Relaxed crystal structures

K2Bi2SnSe6 (P-31m), relaxed in r2SCAN+rVV10:
{"group": "P-31m", "cell": {"a": 7.082, "c": 7.784}, "sites": [["K", "2c", "1/3", "2/3", 0], ["Bi", "2d", "1/3", "2/3", 0.5], ["Sn", "1b", 0, 0, 0.5], ["Se", "6k", 0.3078, 0, 0.2909]]}

Li2SnSe3 (P-31m), relaxed in r2SCAN+rVV10:
{"group": "P-31m", "cell": {"a": 6.652, "c": 6.475}, "sites": [["Sn", "2c", "1/3", "2/3", 0], ["Li", "1a", 0, 0, 0], ["Li", "1b", 0, 0, 0.5], ["Li", "2d", "1/3", "2/3", 0.5], ["Se", "6k", 0.3368, 0, 0.241]]}

Th2SnSe5 (Amm2), relaxed in r2SCAN+rVV10:
{"group": "Amm2", "cell": {"a": 4.056, "b": 13.562, "c": 7.741}, "sites": [["Th", "4d", 0, 0.1759, 0.51], ["Sn", "2b", 0.5, 0, 1.0188], ["Se", "2b", 0.5, 0, 0.5056], ["Se", "4e", 0.5, 0.2029, 0.2196], ["Se", "4d", 0, 0.1222, 0.8719]]}

LiSnSe2 (P-3m1), relaxed in r2SCAN+rVV10:
{"group": "P-3m1", "cell": {"a": 3.906, "c": 6.694}, "sites": [["Sn", "1a", 0, 0, 0], ["Li", "1b", 0, 0, 0.5], ["Se", "2d", "1/3", "2/3", 0.2581]]}

LiSnSe2 (R-3m), relaxed in r2SCAN+rVV10:
{"group": "R-3m", "cell": {"a": 3.938, "c": 19.518}, "sites": [["Li", "3a", 0, 0, 0], ["Sn", "3b", 0, 0, 0.5], ["Se", "6c", 0, 0, 0.2536]]}

Li2SnSe3 (P6322), relaxed in r2SCAN+rVV10:
{"group": "P6_322", "cell": {"a": 6.638, "c": 6.325}, "sites": [["Sn", "2c", "1/3", "2/3", 0.25], ["Li", "2d", "1/3", "2/3", 0.75], ["Li", "2b", 0, 0, 0.25], ["Se", "6g", 0.3277, 0, 0]]}

Na2SnSe2 (P-3m1), relaxed in r2SCAN+rVV10:
{"group": "P-3m1", "cell": {"a": 4.574, "c": 7.227}, "sites": [["Sn", "1a", 0, 0, 0], ["Se", "2d", "1/3", "2/3", 0.227], ["Na", "2d", "1/3", "2/3", 0.639]]}

Th3SnSe7 (Pm), relaxed in r2SCAN+rVV10:
{"group": "Pm", "cell": {"a": 8.13, "b": 4.281, "c": 9.138, "beta": 78}, "sites": [["Sn", "1a", 0.25, 0, 0.11], ["Th", "1a", 0.791, 0, 0.4456], ["Th", "1b", 0.7437, 0.5, 0.9979], ["Th", "1b", 0.2033, 0.5, 0.6685], ["Se", "1a", 0.1455, 0, 0.4643], ["Se", "1a", 0.5871, 0, 0.1924], ["Se", "1b", 0.8204, 0.5, 0.6667], ["Se", "1b", 0.3991, 0.5, 0.9308], ["Se", "1a", 0.0179, 0, 0.8962], ["Se", "1a", 0.4636, 0, 0.6253], ["Se", "1b", 0.9335, 0.5, 0.2382]]}

Li2MgSnSe4 (P2/m), relaxed in r2SCAN+rVV10:
{"group": "P2/m", "cell": {"a": 6.6, "b": 3.898, "c": 6.368, "beta": 92.29}, "sites": [["Sn", "1a", 0, 0, 0], ["Li", "1e", 0.5, 0.5, 0], ["Li", "1c", 0, 0, 0.5], ["Mg", "1h", 0.5, 0.5, 0.5], ["Se", "2m", 0.3344, 0, 0.2643], ["Se", "2n", 0.8325, 0.5, 0.2336]]}

Li2SnSe3 (R-3), relaxed in r2SCAN+rVV10:
{"group": "R-3", "cell": {"a": 6.669, "c": 19.313}, "sites": [["Sn", "6c", 0, 0, 0.3331], ["Li", "3a", 0, 0, 0], ["Li", "3b", 0, 0, 0.5], ["Li", "6c", 0, 0, 0.1582], ["Se", "18f", 0.3415, 0.002, 0.0811]]}
